Relaxed structures from a DFT study of the aqueous equilibrium [Pt(OH)5(H2O)]⁻ ⇌ [Pt(OH)6]²⁻ + H⁺

They can include metastable forms and fragments. Learned potentials proposed many of the starting structures.

A dissolved species (6 H, 6 O and 1 Pt atoms, charge -2, singlet), relaxed in B3LYP-D4 in a continuum of water:
13
pbc="F F F"
Pt 0 0 -0.001
O -1.159 0.145 -1.656
O -1.571 -0.77 1.021
O 1.512 0.838 -1.056
O -0.559 1.839 0.639
O 1.227 -0.18 1.601
O 0.547 -1.87 -0.555
H 0.029 2.452 0.17
H 2.281 0.792 -0.466
H -1.461 -1.732 0.959
H 1.066 0.617 2.128
H -2.043 -0.126 -1.364
H 0.132 -2.004 -1.421

A dissolved species (6 H, 6 O and 1 Pt atoms, charge -2, singlet), relaxed in B3LYP-D4 in a continuum of water:
13
pbc="F F F"
Pt 0 0.001 0
O -0.382 -1.934 0.465
O 1.519 -0.588 -1.205
O 1.281 0.122 1.565
O -1.282 -0.119 -1.565
O -1.519 0.589 1.205
O 0.382 1.936 -0.466
H 0.211 -2.131 1.207
H -0.208 2.131 -1.211
H -0.745 -0.462 -2.296
H 1.906 0.238 -1.534
H 0.741 0.454 2.299
H -1.905 -0.237 1.536

A dissolved species (6 H, 6 O and 1 Pt atoms, charge -2, singlet), relaxed in B3LYP-D4 in a continuum of water:
13
pbc="F F F"
Pt -0.067 0.064 -0.096
O -1.092 1.043 -1.547
O 1.05 -0.872 -1.503
O -1.428 -1.435 -0.191
O 0.954 -0.915 1.352
O 1.263 1.592 -0.043
O -1.183 0.994 1.317
H -0.686 1.798 1.533
H 0.541 -1.665 -1.731
H 1.609 -1.448 0.875
H -1.161 -2.057 0.503
H 1.935 1.313 0.599
H -1.736 1.587 -1.068

A dissolved species (6 H, 6 O and 1 Pt atoms, charge -2, singlet), relaxed in B3LYP-D4 in a continuum of water:
13
pbc="F F F"
Pt -0.03 -0.064 -0.113
O -1.339 -1.256 0.879
O 1.483 -1.387 0.145
O 0.462 0.823 1.639
O 1.227 1.169 -1.112
O -1.515 1.271 -0.453
O -0.512 -1.032 -1.828
H -1.246 -1.024 1.815
H 1.88 -1.146 0.997
H 1.041 1.561 1.393
H 2.06 0.677 -1.174
H -2.28 0.917 0.027
H -1.23 -0.507 -2.214

A dissolved species with 12 outer waters (30 H, 18 O and 1 Pt atoms, charge -2, singlet), relaxed in B3LYP-D4 in a continuum of water:
49
pbc="F F F"
Pt -0.327 0.722 0.034
O -1.611 0.669 -1.525
O -1.695 -0.228 1.186
O 0.953 1.739 -1.167
O -1.177 2.433 0.68
O 1.022 0.759 1.56
O 0.538 -1.028 -0.54
H -0.853 3.153 0.109
H 1.825 1.726 -0.731
H -1.736 -1.166 0.912
H 0.756 1.492 2.143
H -2.485 0.875 -1.148
H -0.057 -1.442 -1.19
O -1.719 -1.888 -2.261
H -1.132 -1.901 -3.051
H -1.773 -0.918 -2.023
O 3.45 1.089 0.428
H 2.606 0.967 0.938
H 3.473 0.308 -0.165
O -1.467 0.003 3.84
H -0.605 -0.438 3.976
H -1.595 -0.092 2.855
O 0.695 -3.021 1.235
H 0.827 -2.556 2.089
H 0.7 -2.27 0.579
O 1.7 0.386 -3.393
H 1.328 0.91 -2.631
H 2.35 -0.188 -2.94
O 0.053 4.229 -1.368
H 0.706 4.819 -0.963
H 0.473 3.321 -1.34
O 0.036 -1.55 -4.404
H 0.633 -2.289 -4.59
H 0.623 -0.837 -4.038
O 3.044 -1.064 -1.354
H 2.09 -1.096 -1.038
H 3.391 -1.961 -1.241
O -0.608 2.662 3.298
H -0.86 2.668 2.335
H -0.926 1.786 3.61
O 1.07 -1.207 3.346
H 1.098 -0.477 2.657
H 1.921 -1.168 3.805
O -4.049 0.723 0.316
H -4.577 -0.051 0.073
H -3.209 0.345 0.701
O -1.982 -3.026 0.321
H -1.081 -3.168 0.686
H -1.836 -2.753 -0.611

A dissolved species with 12 outer waters (30 H, 18 O and 1 Pt atoms, charge -2, singlet), relaxed in B3LYP-D4 in a continuum of water:
49
pbc="F F F"
Pt -0.483 0.13 -0.035
O -1.259 0.479 -1.874
O -2.286 -0.459 0.656
O 1.321 0.779 -0.728
O -1.005 2.005 0.537
O 0.33 -0.243 1.784
O 0.002 -1.764 -0.572
H -0.372 2.618 0.113
H 2.003 0.447 -0.119
H -2.225 -1.418 0.818
H -0.008 0.432 2.402
H -2.231 0.481 -1.784
H -0.008 -1.795 -1.548
O -0.882 2.015 3.187
H -0.939 2.133 2.195
H -0.195 2.635 3.475
O -0.186 2.437 -3.38
H -0.659 1.771 -2.81
H 0.636 1.962 -3.608
O -3.359 3.013 -0.236
H -3.799 3.311 0.574
H -2.486 2.63 0.069
O -4.106 0.444 -1.078
H -3.523 0.003 -0.4
H -4.018 1.393 -0.839
O 2.169 -2.911 0.438
H 2.507 -3.579 -0.175
H 1.383 -2.485 -0.018
O 1.036 3.429 -1
H 1.306 2.486 -0.842
H 0.574 3.349 -1.862
O -1.594 -3.368 0.877
H -1.027 -2.874 0.227
H -1.048 -3.328 1.686
O 2.977 -0.444 1.521
H 2.009 -0.287 1.706
H 2.958 -1.323 1.088
O -0.162 -1.354 -3.487
H -0.695 -0.684 -2.981
H 0.694 -0.89 -3.59
O 0.526 -2.738 2.769
H 1.13 -3.077 2.078
H 0.359 -1.806 2.455
O 1.966 0.489 -3.291
H 2.929 0.448 -3.385
H 1.788 0.559 -2.307
O 2.849 -1.705 4.126
H 2.02 -2.148 3.844
H 3.089 -1.197 3.324

A dissolved species with 12 outer waters (30 H, 18 O and 1 Pt atoms, charge -2, singlet), relaxed in B3LYP-D4 in a continuum of water:
49
pbc="F F F"
Pt -0.003 -0.024 0.046
O -1.34 0.144 -1.468
O -1.379 -1.028 1.147
O 1.334 1.016 -1.066
O -0.717 1.685 0.867
O 1.371 -0.207 1.527
O 0.712 -1.758 -0.725
H -0.362 2.423 0.332
H 2.218 0.845 -0.691
H -1.163 -1.975 1.065
H 1.154 0.473 2.191
H -2.222 -0.034 -1.09
H 0.384 -1.815 -1.643
O -3.329 2.226 0.921
H -2.349 2.023 0.883
H -3.473 2.884 0.225
O -0.074 -3.723 0.941
H 0.41 -3.423 1.741
H 0.244 -3.093 0.243
O -0.423 -1.435 -3.426
H 0.224 -0.768 -3.739
H -0.923 -0.908 -2.748
O 1.147 0.932 -3.752
H 0.342 1.479 -3.824
H 1.293 0.908 -2.767
O -3.789 -0.419 0.121
H -3.807 0.53 0.376
H -2.961 -0.743 0.566
O 1.248 -2.39 3.04
H 2.141 -2.617 3.336
H 1.351 -1.584 2.452
O 3.329 -2.198 -1.015
H 2.348 -2.019 -0.918
H 3.498 -2.141 -1.967
O 0.444 3.543 -1.107
H 0.922 2.671 -1.098
H -0.253 3.379 -1.776
O -1.289 2.334 -2.981
H -2.176 2.512 -3.327
H -1.38 1.529 -2.393
O -1.096 -0.861 3.824
H -1.256 -0.879 2.839
H -0.302 -1.42 3.911
O 0.04 1.7 3.459
H -0.371 0.85 3.733
H -0.273 1.809 2.524
O 3.791 0.167 0.409
H 2.958 0.053 0.938
H 3.809 -0.654 -0.132

A dissolved species with 12 outer waters (30 H, 18 O and 1 Pt atoms, charge -2, singlet), relaxed in B3LYP-D4 in a continuum of water:
49
pbc="F F F"
Pt -0.391 0.081 -0.384
O -1.908 0.219 -1.716
O -1.652 -0.656 1.032
O 0.802 0.85 -1.826
O -0.826 1.932 0.32
O 1.182 -0.061 0.891
O 0.045 -1.794 -1.018
H -0.344 2.577 -0.234
H 1.704 0.541 -1.631
H -1.537 -1.623 1.024
H 1.12 0.701 1.495
H -2.743 0.141 -1.213
H -0.457 -1.944 -1.843
O 1.165 -2.041 2.664
H 2.078 -2.29 2.869
H 1.227 -1.319 1.97
O 3.415 -0.176 -0.565
H 3.255 -1.066 -0.958
H 2.642 -0.076 0.058
O -0.935 -0.3 3.607
H -0.167 -0.904 3.618
H -1.252 -0.384 2.666
O -1.63 -1.799 -3.413
H -1.805 -0.994 -2.846
H -1.085 -1.473 -4.145
O -2.052 2.522 -3.099
H -2.921 2.483 -3.525
H -1.995 1.679 -2.571
O 0.267 2.119 2.788
H -0.134 1.331 3.218
H -0.179 2.142 1.901
O 2.52 -2.602 -1.55
H 2.691 -3.335 -0.942
H 1.585 -2.305 -1.342
O 0.811 3.475 -1.531
H 1.621 3.709 -1.055
H 0.892 2.49 -1.706
O -3.349 2.754 0.521
H -3.438 3.072 1.431
H -2.395 2.456 0.444
O -4.119 0.078 0.238
H -3.272 -0.275 0.621
H -4.017 1.049 0.358
O -0.554 -3.504 0.979
H 0.063 -3.148 1.653
H -0.331 -2.967 0.174
O 5.772 -0.198 0.817
H 4.906 -0.215 0.333
H 5.727 -0.951 1.425

A dissolved species with 12 outer waters (30 H, 18 O and 1 Pt atoms, charge -2, singlet), relaxed in B3LYP-D4 in a continuum of water:
49
pbc="F F F"
Pt -0.036 0.048 -0.064
O -1.257 0.353 -1.65
O -1.568 -0.757 0.993
O 1.442 0.916 -1.145
O -0.543 1.845 0.725
O 1.248 -0.281 1.472
O 0.464 -1.783 -0.776
H -0.023 2.515 0.246
H 2.271 0.765 -0.656
H -1.473 -1.725 0.93
H 1.101 0.434 2.117
H -2.163 0.158 -1.348
H 0.077 -1.85 -1.668
O -0.571 -3.615 0.913
H -0.091 -3.352 1.728
H -0.162 -3.031 0.221
O -1.724 2.924 -2.338
H -1.508 1.971 -2.147
H -2.278 3.164 -1.571
O 3.75 -0.233 0.458
H 3.668 -0.974 -0.18
H 2.879 -0.256 0.935
O 2.189 -0.359 -3.407
H 1.881 0.165 -2.617
H 2.628 -1.122 -2.986
O -2.99 2.771 0.242
H -2.082 2.423 0.487
H -3.263 3.34 0.977
O 3.015 -2.233 -1.382
H 2.057 -2.111 -1.111
H 3.204 -3.176 -1.274
O -3.861 0.117 -0.121
H -3.736 1.081 0.014
H -3.083 -0.275 0.356
O -0.464 -1.305 -3.63
H -0.841 -0.664 -2.973
H 0.476 -1.023 -3.699
O 0.81 -2.387 3.034
H 1.656 -2.701 3.384
H 1.031 -1.617 2.43
O 0.861 3.543 -1.375
H 1.17 2.6 -1.344
H -0.034 3.469 -1.775
O -1.379 -0.613 3.683
H -0.66 -1.261 3.802
H -1.499 -0.615 2.693
O 0.056 1.798 3.364
H -0.191 1.923 2.411
H -0.454 0.998 3.62

A dissolved species with 12 outer waters (30 H, 18 O and 1 Pt atoms, charge -2, singlet), relaxed in B3LYP-D4 in a continuum of water:
49
pbc="F F F"
Pt -0.306 0.417 0.318
O -1.477 0.627 -1.31
O -1.893 -0.302 1.355
O 1.251 1.217 -0.694
O -0.821 2.264 0.953
O 0.931 0.162 1.907
O 0.179 -1.46 -0.282
H -0.282 2.88 0.432
H 1.959 1.292 -0.034
H -1.836 -1.273 1.325
H 0.791 0.924 2.498
H -2.387 0.76 -0.99
H -0.242 -1.622 -1.153
O 1.01 3.517 -2.038
H 1.122 2.687 -1.494
H 1.88 3.677 -2.433
O -0.824 -2.185 -2.853
H -0.425 -3.038 -3.08
H -0.367 -1.527 -3.439
O 3.514 -0.499 1.377
H 3.364 -1.156 0.665
H 2.593 -0.21 1.606
O 0.249 -1.768 3.661
H -0.536 -1.332 4.044
H 0.554 -1.093 2.992
O -0.878 -3.191 1.494
H -0.507 -2.822 2.325
H -0.454 -2.628 0.792
O -4.071 0.724 0.212
H -3.321 0.276 0.695
H -4.63 0 -0.107
O 0.494 -0.301 -4.346
H 0.023 0.539 -4.121
H 1.305 -0.275 -3.78
O -0.286 2.38 3.59
H -0.873 1.654 3.893
H -0.499 2.445 2.62
O -1.911 0.103 3.988
H -2.829 0.148 4.292
H -1.956 -0.021 2.995
O -0.84 1.973 -3.499
H -0.174 2.613 -3.166
H -1.121 1.498 -2.663
O 2.608 -0.135 -2.596
H 2.769 -0.984 -2.135
H 2.09 0.379 -1.919
O 2.664 -2.206 -0.701
H 1.707 -1.951 -0.514
H 2.691 -3.174 -0.683
